Relaxed surfaces of Mn6FeCo5 (Immm)

Miller indices refer to the conventional cell with roughly a = 4.0 Å, b = 5.7 Å, c = 12.1 Å. A slab's termination, or an adsorbate's site, needn't be the most stable one. Unless it was free, the lattice is the bulk crystal's, which may come from another functional.

A (001) slab with H added as an adsorbate (20 Co, 4 Fe, 1 H and 24 Mn atoms, net moment 99.6 μB), relaxed in r2SCAN with the first 24 atoms held:
49
Lattice="4.0584 5.7615 0 -4.0584 5.7615 0 0 0 24.4432" pbc="T T F"
Co -2.029 2.881 5.837
Co 2.029 2.881 5.837
Co -2.029 5.761 5.862
Co 2.029 5.761 5.862
Mn 0 1.433 5.99
Mn 0 4.329 5.99
Mn 0 7.194 5.99
Mn 0 10.09 5.99
Co 0 2.881 7.946
Mn -2.029 4.295 7.879
Mn 2.029 4.295 7.879
Mn -2.029 7.228 7.879
Mn 2.029 7.228 7.879
Co 0 8.642 7.946
Co 0 0 7.975
Co 0 5.761 7.975
Mn 0 1.496 9.973
Co -2.029 2.881 9.973
Co 2.029 2.881 9.973
Mn 0 4.265 9.973
Fe -2.029 5.761 9.973
Fe 2.029 5.761 9.973
Mn 0 7.258 9.973
Mn 0 10.027 9.973
Co 0 2.882 12.009
Mn -2.029 4.294 12.027
Mn 2.029 4.297 12.033
Co -4.057 5.761 11.976
Co 0.001 5.761 11.977
Mn -2.029 7.229 12.027
Mn 2.029 7.225 12.033
Co 0 8.641 12.009
Mn 0 1.411 14
Co -2.026 2.886 14.047
Mn 0.002 4.355 14.002
Co -2.026 5.761 14.012
Co 2.032 5.761 14.039
Mn 0.002 7.168 14.002
Co -2.026 8.637 14.047
Mn 0 10.112 14
Fe 0 2.892 15.933
Fe 0 8.631 15.933
Mn -2.035 4.337 16.028
Mn 2.041 4.322 16.029
Mn -2.035 7.186 16.028
Mn 2.041 7.201 16.029
Co -4.007 5.761 16.082
Co -0.002 5.761 16.081
H -2.614 5.761 17.084

A (001) slab with H added as an adsorbate (20 Co, 4 Fe, 1 H and 24 Mn atoms, net moment 100 μB), relaxed in r2SCAN with the first 24 atoms held:
49
Lattice="4.0584 5.7615 0 -4.0584 5.7615 0 0 0 24.4432" pbc="T T F"
Co 0 0 5.844
Co 0 5.761 5.844
Mn -2.029 4.313 5.92
Mn 2.029 4.313 5.92
Mn -2.029 7.21 5.92
Mn 2.029 7.21 5.92
Fe 0 2.881 5.994
Fe 0 8.642 5.994
Mn 0 1.407 7.937
Co -2.029 2.881 7.9
Co 2.029 2.881 7.9
Mn 0 4.355 7.937
Co -2.029 5.761 7.906
Co 2.029 5.761 7.906
Mn 0 7.168 7.937
Mn 0 10.116 7.937
Co 0 2.881 9.938
Mn -2.029 4.293 9.903
Mn 2.029 4.293 9.903
Mn -2.029 7.229 9.903
Mn 2.029 7.229 9.903
Co 0 8.642 9.938
Co 0 0 9.973
Co 0 5.761 9.973
Mn 0.003 1.496 11.963
Co -2.026 2.881 11.973
Mn 0.003 4.266 11.963
Fe -2.026 5.763 11.966
Fe 2.032 5.76 11.966
Mn 0.002 7.259 11.969
Co -2.026 8.642 11.973
Mn 0.002 10.026 11.969
Co 0.006 2.881 13.983
Co -4.051 5.768 13.978
Co 0.007 5.755 13.978
Co 0.007 8.642 14.004
Mn -2.024 4.3 14.058
Mn 2.037 4.295 14.063
Mn -2.022 7.228 14.063
Mn 2.034 7.223 14.058
Mn -0.001 1.456 15.955
Mn -0.001 4.305 15.955
Mn 0.018 7.203 15.959
Mn 0.018 10.082 15.959
Co -1.967 2.881 16.112
Co -2.022 5.771 16.07
Co 2.036 5.752 16.07
Co -2.025 8.642 16.106
H -0.531 2.881 17.047

A (001) slab with S added as an adsorbate (20 Co, 4 Fe, 24 Mn and 1 S atoms, net moment 100 μB), relaxed in r2SCAN with the first 24 atoms held:
49
Lattice="4.0584 5.7615 0 -4.0584 5.7615 0 0 0 24.4432" pbc="T T F"
Co -2.029 2.881 5.837
Co 2.029 2.881 5.837
Co -2.029 5.761 5.862
Co 2.029 5.761 5.862
Mn 0 1.433 5.99
Mn 0 4.329 5.99
Mn 0 7.194 5.99
Mn 0 10.09 5.99
Co 0 2.881 7.946
Mn -2.029 4.295 7.879
Mn 2.029 4.295 7.879
Mn -2.029 7.228 7.879
Mn 2.029 7.228 7.879
Co 0 8.642 7.946
Co 0 0 7.975
Co 0 5.761 7.975
Mn 0 1.496 9.973
Co -2.029 2.881 9.973
Co 2.029 2.881 9.973
Mn 0 4.265 9.973
Fe -2.029 5.761 9.973
Fe 2.029 5.761 9.973
Mn 0 7.258 9.973
Mn 0 10.027 9.973
Co -0.001 2.883 12
Mn -2.03 4.294 12.037
Mn 2.029 4.294 12.037
Co 0 5.767 11.974
Mn -2.028 7.224 12.032
Mn 2.027 7.224 12.032
Co 0 8.637 12.011
Co 0 11.517 11.973
Mn -0.001 1.42 13.964
Mn -0.001 4.36 13.998
Co -2.039 5.767 14.042
Co 2.037 5.767 14.042
Mn -0.001 7.154 14.011
Mn -0.001 10.096 13.994
Co -2.032 8.627 14.054
Co 2.03 8.627 14.054
Fe -0.001 8.613 15.92
Fe 0 2.931 15.978
Mn -2.049 4.318 16.01
Mn 2.047 4.319 16.01
Co -0.001 11.483 16.033
Co -0.001 5.757 16.1
Mn -2.033 7.2 16.088
Mn 2.032 7.199 16.087
S -0.002 1.405 17.625

A (001) slab with S added as an adsorbate (20 Co, 4 Fe, 24 Mn and 1 S atoms, net moment 98.7 μB), relaxed in r2SCAN with the first 24 atoms held:
49
Lattice="4.0584 5.7615 0 -4.0584 5.7615 0 0 0 24.4432" pbc="T T F"
Co -2.029 2.881 5.837
Co 2.029 2.881 5.837
Co -2.029 5.761 5.862
Co 2.029 5.761 5.862
Mn 0 1.433 5.99
Mn 0 4.329 5.99
Mn 0 7.194 5.99
Mn 0 10.09 5.99
Co 0 2.881 7.946
Mn -2.029 4.295 7.879
Mn 2.029 4.295 7.879
Mn -2.029 7.228 7.879
Mn 2.029 7.228 7.879
Co 0 8.642 7.946
Co 0 0 7.975
Co 0 5.761 7.975
Mn 0 1.496 9.973
Co -2.029 2.881 9.973
Co 2.029 2.881 9.973
Mn 0 4.265 9.973
Fe -2.029 5.761 9.973
Fe 2.029 5.761 9.973
Mn 0 7.258 9.973
Mn 0 10.027 9.973
Co 0 2.881 12.014
Mn -2.029 4.297 12.031
Mn 2.029 4.301 12.026
Co -4.057 5.761 11.981
Co -0.001 5.761 11.981
Mn -2.029 7.226 12.031
Mn 2.029 7.221 12.026
Co 0 8.642 12.014
Mn 0.003 1.403 14
Co 2.029 2.887 14.034
Mn -0.003 4.359 14
Co -2.029 5.762 14.036
Co 2.029 5.761 14.036
Mn -0.003 7.164 14
Co 2.029 8.636 14.034
Mn 0.003 10.12 14
Fe 0 2.881 15.898
Fe 0 8.642 15.898
Mn -2.029 4.248 16.02
Mn 2.029 4.353 16.03
Mn 2.029 7.17 16.03
Mn -2.029 7.275 16.02
Co -3.971 5.761 16.113
Co -0.087 5.761 16.113
S -2.029 5.762 17.652

A (001) slab (20 Co, 4 Fe and 24 Mn atoms, net moment 100.4 μB), relaxed in r2SCAN with the first 24 atoms held:
48
Lattice="4.0584 5.7615 0 -4.0584 5.7615 0 0 0 24.4432" pbc="T T F"
Co -2.029 2.881 5.837
Co 2.029 2.881 5.837
Co -2.029 5.761 5.862
Co 2.029 5.761 5.862
Mn 0 1.433 5.99
Mn 0 4.329 5.99
Mn 0 7.194 5.99
Mn 0 10.09 5.99
Co 0 2.881 7.946
Mn -2.029 4.295 7.879
Mn 2.029 4.295 7.879
Mn -2.029 7.228 7.879
Mn 2.029 7.228 7.879
Co 0 8.642 7.946
Co 0 0 7.975
Co 0 5.761 7.975
Mn 0 1.496 9.973
Co -2.029 2.881 9.973
Co 2.029 2.881 9.973
Mn 0 4.265 9.973
Fe -2.029 5.761 9.973
Fe 2.029 5.761 9.973
Mn 0 7.258 9.973
Mn 0 10.027 9.973
Co -0.001 2.88 12.01
Mn -2.03 4.297 12.029
Mn 2.029 4.297 12.029
Co 0 5.761 11.979
Co 4.058 5.761 11.979
Mn -2.03 7.225 12.029
Mn 2.029 7.225 12.029
Co 0 8.641 12.01
Mn -0.001 1.407 14.006
Co 2.029 2.879 14.036
Mn -0.001 4.352 14.005
Co -2.03 5.761 14.033
Co 2.029 5.76 14.033
Mn -0.001 7.168 14.006
Co 2.029 8.641 14.036
Mn -0.001 10.114 14.005
Fe 0 2.88 15.947
Fe -0.001 8.64 15.947
Mn -2.03 4.311 16.017
Mn 2.029 4.311 16.017
Mn -2.03 7.208 16.019
Mn 2.029 7.208 16.018
Co -0.001 5.761 16.095
Co 4.057 5.76 16.097
